Relaxed surfaces of TaNbN2 (Pmm2)

Miller indices refer to the conventional cell with roughly a = 3.0 Å, b = 2.9 Å, c = 5.1 Å. A slab's termination, or an adsorbate's site, needn't be the most stable one. Unless it was free, the lattice is the bulk crystal's, which may come from another functional.

A (001) slab (6 N, 3 Nb and 3 Ta atoms), relaxed in r2SCAN with the first 4 atoms held:
12
Lattice="2.8803 0 0 0 2.9455 0 0 0 28.4724" pbc="T T F"
Nb 0 1.473 12.551
N 1.44 0 13.42
Ta 0 0 15.091
N 1.44 1.473 15.922
Nb 0 1.473 7.456
N 1.44 0 8.32
Ta 0 0 9.978
N 1.44 1.473 10.814
Nb 0 1.473 17.666
N 1.44 0 18.531
Ta 0 0 20.261
N 1.44 1.473 20.862

A (101) slab (12 N, 6 Nb and 6 Ta atoms), relaxed in r2SCAN with the first 8 atoms held:
24
Lattice="2.8803 0 0 0 5.8903 0 0 0 28.5191" pbc="T T F"
N 1.44 0.022 12.552
N 1.44 2.925 12.576
Ta 0 1.478 13.411
Nb 0 4.414 13.417
N 1.44 1.495 15.102
N 1.44 4.398 15.127
Ta 0 2.951 15.962
Nb 0 5.886 15.968
N 1.44 5.874 7.648
N 1.44 2.965 7.665
Nb 0 1.471 8.243
Ta 0 4.423 8.253
N 1.44 1.453 10.021
N 1.44 4.441 10.007
Ta 0 0.007 10.849
Nb 0 2.94 10.856
N 1.44 2.965 17.661
N 1.44 5.873 17.683
Nb 0 1.473 18.532
Ta 0 4.42 18.519
N 1.44 1.455 20.237
N 1.44 4.439 20.188
Ta 0 5.885 21.024
Nb 0 2.956 21.097

A (102) slab (14 N, 7 Nb and 7 Ta atoms), relaxed in r2SCAN with the first 10 atoms held:
28
Lattice="2.8803 0 0 0 7.7925 0 0 0 27.732" pbc="T T F"
Nb 0 7.233 11.614
N 1.44 2.8 12.234
Ta 0 4.457 12.57
N 1.44 7.778 13.234
Nb 0 1.667 13.542
N 1.44 5.027 14.162
Ta 0 6.684 14.498
N 1.44 2.212 15.162
Nb 0 3.894 15.47
N 1.44 7.253 16.09
N 1.44 1.162 7.641
Nb 0 2.623 7.82
N 1.44 6.208 8.578
Ta 0 7.752 8.715
N 1.44 3.344 9.361
Nb 0 5.052 9.653
N 1.44 0.576 10.327
Ta 0 2.24 10.641
N 1.44 5.541 11.306
Ta 0 1.124 16.45
N 1.44 4.422 17.079
Nb 0 6.125 17.364
N 1.44 1.691 18.069
Ta 0 3.358 18.406
N 1.44 6.685 18.949
Nb 0 0.502 19.348
N 1.44 4.096 19.851
Ta 0 5.568 20.124

A (013) slab (14 N, 7 Nb and 7 Ta atoms), relaxed in r2SCAN with the first 12 atoms held:
28
Lattice="2.9455 0 0 0 10.0341 0 0 0 24.4081" pbc="T T F"
Nb 1.473 3.78 10.378
N 0 5.461 10.394
Ta 0 7.551 11.101
N 1.473 9.213 11.085
Nb 1.473 1.299 11.843
N 0 2.981 11.859
N 1.473 6.733 12.549
Ta 0 5.071 12.565
N 0 0.501 13.323
Nb 1.473 8.853 13.307
Ta 0 2.59 14.03
N 1.473 4.253 14.013
Nb 1.473 8.947 7.523
N 0 0.404 7.584
Ta 0 2.529 8.237
N 1.473 3.948 8.219
Nb 1.473 6.253 8.869
N 0 7.937 8.917
Ta 0 0.005 9.668
N 1.473 1.677 9.659
Nb 1.473 6.363 14.74
N 0 8.061 14.76
N 1.473 1.84 15.459
Ta 0 0.14 15.559
Nb 1.473 3.909 16.193
N 0 5.622 16.174
N 1.473 9.196 16.753
Ta 0 7.647 16.853

A (100) slab (20 N, 10 Nb and 10 Ta atoms), relaxed in r2SCAN:
40
Lattice="2.8803 0 0 0 10.2019 0 0 0 29.6274" pbc="T T F"
Ta 0 0.056 7.638
N 1.44 1.52 7.603
Nb 0 2.576 8.902
Nb 0 7.733 8.893
N 1.44 9.399 9.027
N 1.44 4.146 9.071
Ta 0 5.069 10.325
N 1.44 6.769 10.319
N 1.44 1.696 10.42
Ta 0 0.023 10.457
Nb 0 7.64 11.838
Nb 0 2.565 11.873
N 1.44 4.295 11.859
N 1.44 9.375 11.904
Ta 0 5.121 13.319
N 1.44 6.789 13.317
Ta 0 0.018 13.364
N 1.44 1.688 13.357
Nb 0 2.556 14.822
N 1.44 4.285 14.8
Nb 0 7.657 14.805
N 1.44 9.386 14.827
Ta 0 0.02 16.308
N 1.44 1.688 16.311
Ta 0 5.119 16.263
N 1.44 6.789 16.271
N 1.44 4.274 17.723
Nb 0 2.54 17.789
Nb 0 7.666 17.754
N 1.44 9.396 17.769
Ta 0 5.124 19.17
N 1.44 6.797 19.207
N 1.44 1.668 19.309
Ta 0 10.17 19.302
N 1.44 4.298 20.6
N 1.44 9.247 20.557
Nb 0 2.632 20.735
Nb 0 7.677 20.725
Ta 0 5.157 21.989
N 1.44 6.621 22.024
